Relaxed surfaces of BaSiO3 (P212121)

Miller indices refer to the conventional cell with roughly a = 4.6 Å, b = 5.6 Å, c = 12.4 Å. A slab's termination, or an adsorbate's site, needn't be the most stable one. Unless it was free, the lattice is the bulk crystal's, which may come from another functional.

A (001) slab (4 Ba, 12 O and 4 Si atoms), relaxed in r2SCAN:
20
Lattice="4.5892 0 0 0 5.6175 0 0 0 26.2076" pbc="T T F"
O 3.409 0.543 7.98
Ba 1.048 4.611 8.279
O 3.412 3.239 8.763
Si 3.113 1.686 9.04
O 1.48 1.633 9.437
O 3.772 1.306 10.544
Si 0.802 1.133 10.873
O 1.082 5.17 11.028
Ba 3.321 3.855 11.714
O 1.146 2.103 12.099
O 3.443 4.911 14.108
Ba 1.268 1.046 14.494
O 3.507 2.361 15.179
Si 3.787 3.942 15.335
O 0.818 4.115 15.664
O 3.109 4.442 16.77
Si 1.476 4.495 17.168
O 1.177 0.43 17.445
Ba 3.541 1.802 17.929
O 1.18 3.352 18.228

A (111) slab (16 Ba, 48 O and 16 Si atoms), relaxed in r2SCAN with the first 35 atoms held:
80
Lattice="7.2538 0 0 2.9034 12.9718 0 0 0 29.3365" pbc="T T F"
O 6.277 6.183 12.265
O 4.628 9.918 12.338
Ba 8.125 12.331 12.336
O 3.99 2.722 12.434
Si 6.892 4.811 12.813
O 2.688 8.184 12.788
Ba 3.475 5.681 12.912
Ba 1.472 1.895 13.214
O 5.322 12.417 13.15
Ba 7.224 8.298 13.502
Si 3.695 9.193 13.514
O 8.28 4.877 13.611
Si 5.001 2.661 13.675
O 6.008 1.421 13.761
O 5.775 4.127 13.844
O 2.921 10.528 14.143
O 4.706 8.59 14.601
O 7.67 11.042 14.736
O 4.068 2.657 15.056
Si 9.058 10.565 15.38
O 3.374 5.209 15.683
O 8.978 8.944 15.756
Ba 5.221 11.357 15.754
O 1.086 1.748 15.852
Si 3.988 3.837 16.231
O 7.038 7.21 16.206
Ba 7.825 4.707 16.33
Ba 5.823 0.921 16.632
O 9.672 11.443 16.568
Ba 4.32 7.325 16.92
Si 8.045 8.219 16.932
O 5.376 3.903 17.029
Si 2.098 1.688 17.093
O 3.105 0.447 17.179
O 2.872 3.154 17.262
O 3.563 4.91 8.349
O 2.622 0.031 8.374
O 7.157 10.767 8.796
O 1.549 6.909 8.852
Ba 0.198 0.449 8.957
O 6.692 3.115 9.121
Si 6.602 12.263 9.229
Si 2.568 5.74 9.295
Ba 6.111 6.242 9.411
Ba 3.972 2.746 9.671
O 5.504 8.784 9.659
O 4.887 0.183 9.819
O 1.556 4.62 10.083
Si 6.561 9.872 10.074
Si 7.806 3.345 10.246
Ba 2.818 8.801 10.17
O 1.454 2.032 10.502
O 3.564 6.351 10.461
O 5.83 11.416 10.654
O 7.674 9.574 11.169
O 3.32 12.032 11.277
O 6.976 3.656 11.645
Si 4.675 11.538 11.961
O 7.15 9.521 17.427
O 1.78 7.708 18.067
O 5.107 10.708 18.459
O 1.143 1.743 18.555
Si 6.332 9.734 18.852
O 5.8 0.918 19.243
O 8.139 4.423 19.212
O 5.787 8.224 19.191
O 4.075 6.19 19.257
Ba 2.724 10.284 19.448
Si 7.273 0.971 19.823
Si 1.481 3.063 19.768
Ba 5.243 4.047 19.823
O 7.328 10.394 19.924
Ba 6.239 12.813 19.864
Si 4.84 7.26 20.248
O 2.941 2.808 20.289
O 3.628 12.628 20.302
Ba 8.613 6.738 20.379
O 7.549 2.33 20.711
O 3.672 8.217 20.838
O 5.951 6.425 21.067

A (011) slab (12 Ba, 36 O and 12 Si atoms), relaxed in r2SCAN with the first 24 atoms held:
60
Lattice="4.5892 0 0 0 13.6819 0 0 0 30.3694" pbc="T T F"
Ba 1.051 5.805 12.217
O 1.19 9.384 12.225
Ba 3.345 2.268 13.03
O 3.484 12.37 13.022
O 3.413 6.777 13.632
Ba 3.538 9.401 13.678
O 1.105 3.345 14.006
Si 3.782 12.749 14.551
O 0.812 12.456 14.812
O 3.471 0.563 15.025
O 1.482 5.75 15.113
Si 3.102 6.141 15.067
Si 0.808 4.238 15.302
O 3.777 4.629 15.257
O 1.177 9.816 15.344
O 3.107 11.605 15.557
Si 1.487 11.312 15.819
O 3.399 7.034 16.364
Ba 1.244 0.978 16.691
O 1.118 3.602 16.737
Ba 1.051 8.111 17.339
O 1.19 11.691 17.347
O 3.484 0.995 18.144
Ba 3.345 4.575 18.152
O 3.54 9.899 7.931
Ba 3.402 0.203 8.182
O 3.422 4.823 8.663
Ba 3.589 7.303 8.676
O 1.153 0.922 8.968
Si 3.817 10.493 9.362
O 0.83 10.32 9.791
O 3.464 12.027 9.755
O 3.809 2.37 9.912
Si 3.123 3.925 9.927
O 1.53 3.464 9.988
Si 0.83 2.002 10.145
O 1.246 7.638 10.102
O 3.142 9.442 10.508
Si 1.521 9.124 10.686
O 3.43 4.594 11.371
O 1.044 1.353 11.599
Ba 1.239 12.395 11.583
O 3.338 9.026 18.771
Ba 3.533 11.666 18.786
O 1.135 5.785 18.998
Si 3.815 1.255 19.683
O 0.847 0.937 19.862
Si 3.124 8.377 20.225
O 3.54 2.741 20.268
Si 0.828 6.454 20.443
O 3.824 6.915 20.382
O 1.515 8.009 20.457
O 3.124 0.059 20.579
O 1.169 12.034 20.615
Si 1.522 13.568 21.007
O 3.447 9.457 21.401
Ba 1.295 3.076 21.694
O 1.128 5.556 21.706
Ba 1.107 10.176 22.187
O 1.246 0.48 22.439

A (110) slab (12 Ba, 36 O and 12 Si atoms), relaxed in r2SCAN with the first 20 atoms held:
60
Lattice="7.2538 0 0 0 12.4755 0 0 0 25.6965" pbc="T T F"
O 6.277 8.323 11.499
O 2.688 10.391 11.454
O 6.972 5.697 11.596
Si 3.695 11.56 11.876
O 2.921 0.541 12.115
Ba 7.224 10.696 12.11
Ba 3.475 8.017 12.259
Si 6.892 7.153 12.402
O 0.417 1.198 12.545
O 3.99 5.04 12.61
O 4.706 11.278 13.086
O 1.026 7.435 13.152
Si 1.804 0.916 13.295
Ba 5.221 1.779 13.437
Ba 1.472 4.459 13.587
O 5.775 6.779 13.582
Si 5.001 5.322 13.821
O 1.724 11.935 14.1
O 2.419 2.085 14.197
O 6.008 4.153 14.242
O 3.57 6.196 8.116
O 1.442 8.111 8.1
O 5.175 10.232 8.268
O 5.48 0.484 8.459
Ba 5.994 7.67 8.612
Ba 2.491 10.374 8.728
Si 2.559 7.21 8.847
Si 5.815 11.444 9.013
O 2.888 1.018 9.086
O 6.776 4.959 9.144
Si 4.367 0.992 9.608
O 0.034 11.386 9.595
O 3.542 8.199 9.716
Ba 0.538 1.772 9.865
Ba 4.138 4.513 9.984
O 1.73 6.36 10.052
Si 0.613 5.173 10.285
O 4.65 11.916 10.45
O 5.042 2.122 10.493
O 1.475 3.907 10.797
O 7.221 10.144 14.9
O 4.046 5.678 15.247
O 3.654 8.36 15.203
Si 0.829 11.411 15.411
O 6.966 0.123 15.644
Ba 4.558 10.751 15.713
Ba 0.904 8.01 15.832
O 5.154 1.961 15.981
O 1.408 5.148 16.101
Si 4.329 7.229 16.088
O 5.808 7.256 16.61
O 1.92 11.197 16.552
Si 2.881 5.206 16.684
Si 6.137 0.972 16.85
Ba 6.205 4.136 16.968
Ba 2.702 1.432 17.084
O 3.217 6.721 17.238
O 3.521 3.994 17.428
O 0.001 1.873 17.596
O 5.126 12.434 17.58
